Relaxed crystal structures

La12Sn5S28 (P1), relaxed in r2SCAN+rVV10:
{"group": "P1", "cell": {"a": 10.284, "b": 11.934, "c": 11.944, "alpha": 61.2, "beta": 64.5, "gamma": 64.47}, "sites": [["La", "1a", 0, 0, 0], ["La", "1a", -0.0028, 0.4896, 0.534], ["La", "1a", 0.0794, 0.7216, 0.7184], ["La", "1a", 0.0927, 0.1871, 0.2324], ["La", "1a", 0.2083, 0.0644, 0.5941], ["La", "1a", 0.2322, 0.5702, 0.0724], ["La", "1a", 0.4959, 0.446, 0.484], ["La", "1a", 0.5151, 0.9589, 0.961], ["La", "1a", 0.6437, 0.8303, 0.3273], ["La", "1a", 0.647, 0.2986, 0.8358], ["La", "1a", 0.7197, 0.533, 0.0347], ["La", "1a", 0.731, 0.0215, 0.5525], ["Sn", "1a", 0.1959, 0.8336, 0.2814], ["Sn", "1a", 0.2015, 0.337, 0.7885], ["Sn", "1a", 0.5271, 0.759, 0.6979], ["Sn", "1a", 0.5332, 0.2557, 0.1983], ["Sn", "1a", 0.865, 0.4878, 0.3012], ["S", "1a", 0.0074, 0.4813, 0.0677], ["S", "1a", 0.0301, 0.9908, 0.5248], ["S", "1a", 0.1079, 0.327, 0.3697], ["S", "1a", 0.1316, 0.8191, 0.8628], ["S", "1a", 0.1959, 0.6435, 0.4787], ["S", "1a", 0.1975, 0.1416, 0.9793], ["S", "1a", 0.2851, 0.2994, 0.5831], ["S", "1a", 0.2955, 0.7967, 0.076], ["S", "1a", 0.3407, 0.4746, 0.7546], ["S", "1a", 0.3562, 0.9568, 0.2405], ["S", "1a", 0.3785, 0.2907, 0.0734], ["S", "1a", 0.385, 0.7939, 0.5626], ["S", "1a", 0.434, 0.9626, 0.7368], ["S", "1a", 0.436, 0.4617, 0.2371], ["S", "1a", 0.5239, 0.0708, 0.4003], ["S", "1a", 0.5385, 0.5562, 0.8833], ["S", "1a", 0.5907, 0.1773, 0.717], ["S", "1a", 0.6255, 0.6525, 0.2342], ["S", "1a", 0.7022, 0.0068, 0.0486], ["S", "1a", 0.7118, 0.496, 0.5376], ["S", "1a", 0.7599, 0.7924, 0.8346], ["S", "1a", 0.7697, 0.2979, 0.3399], ["S", "1a", 0.7729, 0.7641, 0.5417], ["S", "1a", 0.7751, 0.2675, 0.0423], ["S", "1a", 0.9511, 0.9887, 0.2701], ["S", "1a", 0.9597, 0.5002, 0.7846], ["S", "1a", 0.9627, 0.6748, 0.2574], ["S", "1a", 0.9648, 0.2072, 0.7484]]}

Pr12Si5Se28 (P1), relaxed in r2SCAN+rVV10:
{"group": "P1", "cell": {"a": 10.583, "b": 12.129, "c": 12.185, "alpha": 60.22, "beta": 64.25, "gamma": 89.99}, "sites": [["Pr", "1a", 0, 0, 0], ["Pr", "1a", 0.0053, 0.486, 0.9827], ["Pr", "1a", 0.257, 0.6051, 0.2845], ["Pr", "1a", 0.2746, 0.0977, 0.2647], ["Pr", "1a", 0.355, 0.3668, 0.7558], ["Pr", "1a", 0.3618, 0.8461, 0.7711], ["Pr", "1a", 0.4815, 0.7727, 0.4137], ["Pr", "1a", 0.5001, 0.3023, 0.3942], ["Pr", "1a", 0.7686, 0.8034, 0.8584], ["Pr", "1a", 0.7858, 0.3159, 0.8547], ["Pr", "1a", 0.904, 0.249, 0.4977], ["Pr", "1a", 0.9082, 0.7251, 0.5075], ["Si", "1a", 0.1357, 0.0655, 0.6319], ["Si", "1a", 0.4647, 0.4593, 0.9686], ["Si", "1a", 0.47, 0.9651, 0.9616], ["Si", "1a", 0.7926, 0.044, 0.3076], ["Si", "1a", 0.807, 0.5521, 0.2927], ["Se", "1a", 0.0187, 0.0086, 0.2343], ["Se", "1a", 0.036, 0.525, 0.2011], ["Se", "1a", 0.0373, 0.2939, 0.8983], ["Se", "1a", 0.0477, 0.8421, 0.8585], ["Se", "1a", 0.2193, 0.2938, 0.3951], ["Se", "1a", 0.2271, 0.8109, 0.3747], ["Se", "1a", 0.2377, 0.3433, 0.0542], ["Se", "1a", 0.2406, 0.853, 0.0459], ["Se", "1a", 0.2859, 0.1345, 0.7154], ["Se", "1a", 0.2952, 0.6339, 0.7287], ["Se", "1a", 0.3634, 0.0237, 0.4908], ["Se", "1a", 0.3949, 0.5148, 0.4621], ["Se", "1a", 0.4594, 0.6394, 0.9797], ["Se", "1a", 0.4756, 0.1554, 0.9503], ["Se", "1a", 0.5507, 0.3161, 0.1113], ["Se", "1a", 0.5547, 0.8225, 0.1043], ["Se", "1a", 0.6077, 0.5013, 0.7411], ["Se", "1a", 0.6123, 0.0062, 0.7331], ["Se", "1a", 0.6567, 0.3667, 0.5217], ["Se", "1a", 0.6534, 0.8561, 0.5332], ["Se", "1a", 0.702, 0.0421, 0.1682], ["Se", "1a", 0.7334, 0.555, 0.1412], ["Se", "1a", 0.8009, 0.7342, 0.2977], ["Se", "1a", 0.7978, 0.2316, 0.3023], ["Se", "1a", 0.8759, 0.6003, 0.7961], ["Se", "1a", 0.8966, 0.1002, 0.7843], ["Se", "1a", 0.9657, 0.476, 0.5378], ["Se", "1a", 0.9958, 0.9971, 0.5447]]}

La12Sn5Se28 (P1), relaxed in r2SCAN+rVV10:
{"group": "P1", "cell": {"a": 10.711, "b": 12.427, "c": 12.441, "alpha": 61.16, "beta": 64.48, "gamma": 64.47}, "sites": [["La", "1a", 0, 0, 0], ["La", "1a", -0.0026, 0.4868, 0.534], ["La", "1a", 0.0757, 0.722, 0.7183], ["La", "1a", 0.0873, 0.1868, 0.2357], ["La", "1a", 0.2067, 0.0614, 0.5961], ["La", "1a", 0.229, 0.5689, 0.0731], ["La", "1a", 0.4958, 0.445, 0.4879], ["La", "1a", 0.5122, 0.9613, 0.9622], ["La", "1a", 0.6447, 0.8292, 0.329], ["La", "1a", 0.6464, 0.2978, 0.839], ["La", "1a", 0.7145, 0.5339, 0.0392], ["La", "1a", 0.7271, 0.0211, 0.5554], ["Sn", "1a", 0.1946, 0.8347, 0.2811], ["Sn", "1a", 0.1975, 0.3396, 0.7879], ["Sn", "1a", 0.5262, 0.7594, 0.6978], ["Sn", "1a", 0.5299, 0.2576, 0.1987], ["Sn", "1a", 0.8627, 0.4856, 0.3047], ["Se", "1a", 0.0053, 0.4792, 0.0676], ["Se", "1a", 0.0259, 0.9917, 0.5267], ["Se", "1a", 0.1119, 0.3233, 0.3708], ["Se", "1a", 0.1266, 0.8184, 0.8647], ["Se", "1a", 0.1948, 0.6413, 0.4813], ["Se", "1a", 0.1946, 0.1412, 0.9819], ["Se", "1a", 0.2867, 0.2977, 0.581], ["Se", "1a", 0.2957, 0.7977, 0.0725], ["Se", "1a", 0.339, 0.4775, 0.7565], ["Se", "1a", 0.3561, 0.9603, 0.2407], ["Se", "1a", 0.3748, 0.2905, 0.0719], ["Se", "1a", 0.3817, 0.7939, 0.5613], ["Se", "1a", 0.43, 0.9654, 0.7388], ["Se", "1a", 0.4297, 0.4658, 0.2393], ["Se", "1a", 0.5216, 0.0689, 0.4034], ["Se", "1a", 0.5361, 0.5545, 0.887], ["Se", "1a", 0.5918, 0.1777, 0.7179], ["Se", "1a", 0.6193, 0.6537, 0.2382], ["Se", "1a", 0.7027, 0.0045, 0.0497], ["Se", "1a", 0.7074, 0.4974, 0.544], ["Se", "1a", 0.7575, 0.7925, 0.8386], ["Se", "1a", 0.7635, 0.295, 0.3416], ["Se", "1a", 0.776, 0.7645, 0.5409], ["Se", "1a", 0.7764, 0.2684, 0.0417], ["Se", "1a", 0.9452, 0.9904, 0.2705], ["Se", "1a", 0.952, 0.5039, 0.7842], ["Se", "1a", 0.9637, 0.6747, 0.2592], ["Se", "1a", 0.9635, 0.2064, 0.7484]]}

Y12Si5S28 (P1), relaxed in r2SCAN+rVV10:
{"group": "P1", "cell": {"a": 9.734, "b": 11.28, "c": 11.293, "alpha": 60.99, "beta": 64.48, "gamma": 64.45}, "sites": [["Y", "1a", 0, 0, 0], ["Y", "1a", 0.0018, 0.5167, 0.4636], ["Y", "1a", 0.0886, 0.2345, 0.1775], ["Y", "1a", 0.0998, 0.6961, 0.7001], ["Y", "1a", 0.2134, 0.5752, 0.0616], ["Y", "1a", 0.2356, 0.0841, 0.5374], ["Y", "1a", 0.5035, 0.9528, 0.95], ["Y", "1a", 0.517, 0.473, 0.4199], ["Y", "1a", 0.6461, 0.3406, 0.7901], ["Y", "1a", 0.6481, 0.8097, 0.3026], ["Y", "1a", 0.7272, 0.0432, 0.4985], ["Y", "1a", 0.7386, 0.5309, 0.0154], ["Si", "1a", 0.2041, 0.3471, 0.7389], ["Si", "1a", 0.2017, 0.8563, 0.2499], ["Si", "1a", 0.536, 0.2725, 0.1552], ["Si", "1a", 0.5346, 0.7744, 0.66], ["Si", "1a", 0.8703, 0.9912, 0.7731], ["S", "1a", 0.0058, 0.9871, 0.5503], ["S", "1a", 0.0337, 0.504, 0.9942], ["S", "1a", 0.1052, 0.837, 0.8404], ["S", "1a", 0.1242, 0.3301, 0.334], ["S", "1a", 0.2001, 0.6713, 0.4308], ["S", "1a", 0.2039, 0.1663, 0.9253], ["S", "1a", 0.2828, 0.8128, 0.062], ["S", "1a", 0.2937, 0.3098, 0.5485], ["S", "1a", 0.338, 0.9783, 0.2218], ["S", "1a", 0.3563, 0.4589, 0.7039], ["S", "1a", 0.3893, 0.8017, 0.5461], ["S", "1a", 0.3968, 0.3037, 0.0347], ["S", "1a", 0.4476, 0.4605, 0.1977], ["S", "1a", 0.4461, 0.9645, 0.6997], ["S", "1a", 0.5292, 0.5962, 0.8486], ["S", "1a", 0.5423, 0.083, 0.3338], ["S", "1a", 0.6061, 0.6839, 0.1792], ["S", "1a", 0.6433, 0.1483, 0.7069], ["S", "1a", 0.7103, 0.5084, 0.5117], ["S", "1a", 0.72, -0.0001, 1.0016], ["S", "1a", 0.7642, 0.7772, 0.5164], ["S", "1a", 0.7668, 0.2747, 0.0107], ["S", "1a", 0.7712, 0.3012, 0.3056], ["S", "1a", 0.7797, 0.8061, 0.8087], ["S", "1a", 0.9606, 0.1717, 0.7296], ["S", "1a", 0.9635, 0.7166, 0.2133], ["S", "1a", 0.9721, 0.4895, 0.7348], ["S", "1a", 0.9744, 0.0066, 0.2501]]}

Dy12Ge5S28 (P1), relaxed in r2SCAN+rVV10:
{"group": "P1", "cell": {"a": 9.705, "b": 11.3, "c": 11.315, "alpha": 95.87, "beta": 115.39, "gamma": 115.42}, "sites": [["Dy", "1a", 0, 0, 0], ["Dy", "1a", 0.0133, 0.6629, 0.8819], ["Dy", "1a", 0.0515, 0.4741, 0.5576], ["Dy", "1a", 0.2685, 0.4233, 0.0585], ["Dy", "1a", 0.3173, 0.2376, 0.7554], ["Dy", "1a", 0.3345, 0.9035, 0.6368], ["Dy", "1a", 0.4757, 0.1203, 0.3558], ["Dy", "1a", 0.5039, 0.509, 0.5255], ["Dy", "1a", 0.5235, 0.961, 0.0412], ["Dy", "1a", 0.8058, 0.9419, 0.5985], ["Dy", "1a", 0.8147, 0.3807, 0.1029], ["Dy", "1a", 0.8317, 0.7694, 0.2692], ["Ge", "1a", 0.0764, 0.199, 0.3966], ["Ge", "1a", 0.3267, 0.7701, 0.3166], ["Ge", "1a", 0.5793, 0.6972, 0.9001], ["Ge", "1a", 0.6253, 0.4141, 0.281], ["Ge", "1a", 0.8186, 0.2803, 0.8047], ["S", "1a", -0.0114, 0.2066, 0.5468], ["S", "1a", 0.0584, 0.4384, 0.8091], ["S", "1a", 0.0435, 0.9335, 0.5427], ["S", "1a", 0.0895, 0.1393, 0.8441], ["S", "1a", 0.1337, 0.3988, 0.3583], ["S", "1a", 0.1355, 0.586, 0.1249], ["S", "1a", 0.1959, 0.7265, 0.7473], ["S", "1a", 0.2093, 0.8907, 0.3546], ["S", "1a", 0.2478, 0.9278, 0.0634], ["S", "1a", 0.3139, 0.2524, 0.2149], ["S", "1a", 0.3461, 0.2278, 0.5184], ["S", "1a", 0.3895, 0.5031, 0.7175], ["S", "1a", 0.4315, 0.7354, 0.5173], ["S", "1a", 0.4846, 0.1112, 0.8734], ["S", "1a", 0.4902, 0.7034, 0.0507], ["S", "1a", 0.5398, 0.4243, 0.0428], ["S", "1a", 0.5764, 0.9192, 0.3258], ["S", "1a", 0.5716, 0.596, 0.3255], ["S", "1a", 0.6319, 0.8948, 0.8585], ["S", "1a", 0.6355, 0.0906, 0.6203], ["S", "1a", 0.6878, 0.2251, 0.2431], ["S", "1a", 0.7117, 0.4119, 0.835], ["S", "1a", 0.7176, 0.4067, 0.5089], ["S", "1a", 0.8122, 0.7513, 0.7239], ["S", "1a", 0.8499, 0.7312, 0.03], ["S", "1a", 0.8888, 0.0167, 0.2029], ["S", "1a", 0.9284, 0.2377, 0.0027], ["S", "1a", 0.9236, 0.5764, 0.3438]]}

Y12Sn5S28 (P1), relaxed in r2SCAN+rVV10:
{"group": "P1", "cell": {"a": 9.7, "b": 11.454, "c": 11.479, "alpha": 64.72, "beta": 64.98, "gamma": 65.01}, "sites": [["Y", "1a", 0, 0, 0], ["Y", "1a", -0.0043, 0.4872, 0.5432], ["Y", "1a", 0.0456, 0.7312, 0.7251], ["Y", "1a", 0.0588, 0.1818, 0.2512], ["Y", "1a", 0.1946, 0.0617, 0.5958], ["Y", "1a", 0.215, 0.5695, 0.0721], ["Y", "1a", 0.4731, 0.4564, 0.5148], ["Y", "1a", 0.494, 0.977, 0.977], ["Y", "1a", 0.6419, 0.8398, 0.3344], ["Y", "1a", 0.6464, 0.3029, 0.8516], ["Y", "1a", 0.6856, 0.5503, 0.0505], ["Y", "1a", 0.6933, 0.0349, 0.5735], ["Sn", "1a", 0.1823, 0.8306, 0.2952], ["Sn", "1a", 0.1783, 0.3384, 0.8088], ["Sn", "1a", 0.5096, 0.7588, 0.714], ["Sn", "1a", 0.5146, 0.2585, 0.2131], ["Sn", "1a", 0.8465, 0.4703, 0.3356], ["S", "1a", -0.0201, 0.4581, 0.0994], ["S", "1a", -0.003, 0.9854, 0.5488], ["S", "1a", 0.1012, 0.2998, 0.3959], ["S", "1a", 0.1067, 0.7998, 0.888], ["S", "1a", 0.1799, 0.6442, 0.4941], ["S", "1a", 0.1767, 0.1434, 0.9977], ["S", "1a", 0.2797, 0.3035, 0.5905], ["S", "1a", 0.2945, 0.7966, 0.0783], ["S", "1a", 0.3096, 0.4922, 0.7748], ["S", "1a", 0.3385, 0.9689, 0.2549], ["S", "1a", 0.3655, 0.291, 0.0745], ["S", "1a", 0.3715, 0.7964, 0.5649], ["S", "1a", 0.4009, 0.974, 0.7532], ["S", "1a", 0.4051, 0.4765, 0.246], ["S", "1a", 0.5059, 0.073, 0.414], ["S", "1a", 0.5219, 0.5576, 0.8984], ["S", "1a", 0.5735, 0.176, 0.7502], ["S", "1a", 0.5994, 0.6428, 0.2783], ["S", "1a", 0.7012, -0.0074, 0.0736], ["S", "1a", 0.7014, 0.4805, 0.5817], ["S", "1a", 0.7307, 0.7895, 0.8725], ["S", "1a", 0.7309, 0.2823, 0.3816], ["S", "1a", 0.7641, 0.7751, 0.5523], ["S", "1a", 0.7664, 0.278, 0.0537], ["S", "1a", 0.9279, 0.9887, 0.2736], ["S", "1a", 0.9277, 0.5093, 0.7939], ["S", "1a", 0.9602, 0.6534, 0.2867], ["S", "1a", 0.9615, 0.1894, 0.7667]]}

Y12Sn4SiS28 (P1), relaxed in r2SCAN+rVV10:
{"group": "P1", "cell": {"a": 9.65, "b": 11.418, "c": 11.437, "alpha": 64.96, "beta": 64.98, "gamma": 64.97}, "sites": [["Y", "1a", 0, 0, 0], ["Y", "1a", -0.0059, 0.4841, 0.5455], ["Y", "1a", 0.0476, 0.7294, 0.7258], ["Y", "1a", 0.0595, 0.1823, 0.2538], ["Y", "1a", 0.1947, 0.0654, 0.5928], ["Y", "1a", 0.2144, 0.5663, 0.0774], ["Y", "1a", 0.4784, 0.4543, 0.5101], ["Y", "1a", 0.4953, 0.9747, 0.9783], ["Y", "1a", 0.6444, 0.8332, 0.3381], ["Y", "1a", 0.6439, 0.3076, 0.8466], ["Y", "1a", 0.6899, 0.545, 0.0546], ["Y", "1a", 0.6945, 0.0378, 0.5684], ["Sn", "1a", 0.1804, 0.8303, 0.2985], ["Sn", "1a", 0.1856, 0.3342, 0.8075], ["Sn", "1a", 0.5084, 0.7585, 0.7173], ["Sn", "1a", 0.5177, 0.2553, 0.2118], ["Si", "1a", 0.8494, 0.47, 0.3352], ["S", "1a", -0.0279, 0.4574, 0.1201], ["S", "1a", -0.0019, 0.9844, 0.5492], ["S", "1a", 0.0849, 0.3088, 0.396], ["S", "1a", 0.1067, 0.7956, 0.8923], ["S", "1a", 0.1812, 0.6414, 0.4942], ["S", "1a", 0.1768, 0.1427, 0.9999], ["S", "1a", 0.2824, 0.3002, 0.5885], ["S", "1a", 0.2921, 0.7937, 0.082], ["S", "1a", 0.316, 0.4893, 0.7738], ["S", "1a", 0.3421, 0.9646, 0.2568], ["S", "1a", 0.3652, 0.2889, 0.0749], ["S", "1a", 0.3709, 0.7953, 0.5671], ["S", "1a", 0.4001, 0.975, 0.7539], ["S", "1a", 0.4077, 0.4726, 0.2493], ["S", "1a", 0.5064, 0.0716, 0.4135], ["S", "1a", 0.5233, 0.5565, 0.9002], ["S", "1a", 0.5754, 0.1732, 0.7504], ["S", "1a", 0.6224, 0.6269, 0.2821], ["S", "1a", 0.7025, -0.0127, 0.0775], ["S", "1a", 0.7095, 0.4776, 0.5676], ["S", "1a", 0.7317, 0.7847, 0.8772], ["S", "1a", 0.7416, 0.2892, 0.3796], ["S", "1a", 0.7653, 0.7729, 0.5553], ["S", "1a", 0.7694, 0.2753, 0.0518], ["S", "1a", 0.9249, 0.9879, 0.2759], ["S", "1a", 0.9324, 0.5061, 0.798], ["S", "1a", 0.9514, 0.6371, 0.2934], ["S", "1a", 0.9602, 0.19, 0.7661]]}

Y12SnSi4S28 (P1), relaxed in r2SCAN+rVV10:
{"group": "P1", "cell": {"a": 9.812, "b": 11.334, "c": 11.349, "alpha": 60.3, "beta": 64.41, "gamma": 64.39}, "sites": [["Y", "1a", 0, 0, 0], ["Y", "1a", 0.0001, 0.5138, 0.4663], ["Y", "1a", 0.0907, 0.2315, 0.1801], ["Y", "1a", 0.1039, 0.6942, 0.6975], ["Y", "1a", 0.2141, 0.5722, 0.0644], ["Y", "1a", 0.2385, 0.0847, 0.5371], ["Y", "1a", 0.5014, 0.9501, 0.9491], ["Y", "1a", 0.5196, 0.4684, 0.4201], ["Y", "1a", 0.6421, 0.341, 0.7901], ["Y", "1a", 0.648, 0.8064, 0.3026], ["Y", "1a", 0.7303, 0.0404, 0.4944], ["Y", "1a", 0.7419, 0.526, 0.0166], ["Si", "1a", 0.2054, 0.3468, 0.738], ["Si", "1a", 0.2017, 0.8547, 0.2487], ["Si", "1a", 0.5365, 0.2722, 0.1544], ["Si", "1a", 0.5361, 0.7725, 0.6581], ["Sn", "1a", 0.8707, 0.9924, 0.7695], ["S", "1a", 0.021, 0.9872, 0.5273], ["S", "1a", 0.0354, 0.5034, 0.9941], ["S", "1a", 0.124, 0.8308, 0.8389], ["S", "1a", 0.1253, 0.3311, 0.3331], ["S", "1a", 0.2016, 0.6683, 0.4295], ["S", "1a", 0.2043, 0.1655, 0.9259], ["S", "1a", 0.2813, 0.812, 0.0619], ["S", "1a", 0.2939, 0.3113, 0.5476], ["S", "1a", 0.3394, 0.9756, 0.2179], ["S", "1a", 0.3553, 0.46, 0.7029], ["S", "1a", 0.3911, 0.8021, 0.544], ["S", "1a", 0.3957, 0.3043, 0.0358], ["S", "1a", 0.4505, 0.4586, 0.1967], ["S", "1a", 0.4503, 0.9624, 0.6963], ["S", "1a", 0.5313, 0.5933, 0.8474], ["S", "1a", 0.5418, 0.0821, 0.3342], ["S", "1a", 0.6075, 0.6823, 0.1767], ["S", "1a", 0.6233, 0.161, 0.6979], ["S", "1a", 0.7096, 0.5079, 0.51], ["S", "1a", 0.7084, 0.0049, 1.0117], ["S", "1a", 0.764, 0.7756, 0.5136], ["S", "1a", 0.7654, 0.2742, 0.0095], ["S", "1a", 0.774, 0.3002, 0.3023], ["S", "1a", 0.7756, 0.7968, 0.8042], ["S", "1a", 0.9676, 0.1889, 0.7241], ["S", "1a", 0.9629, 0.7159, 0.2122], ["S", "1a", 0.976, 0.4904, 0.7343], ["S", "1a", 0.9758, 0.0052, 0.2464]]}
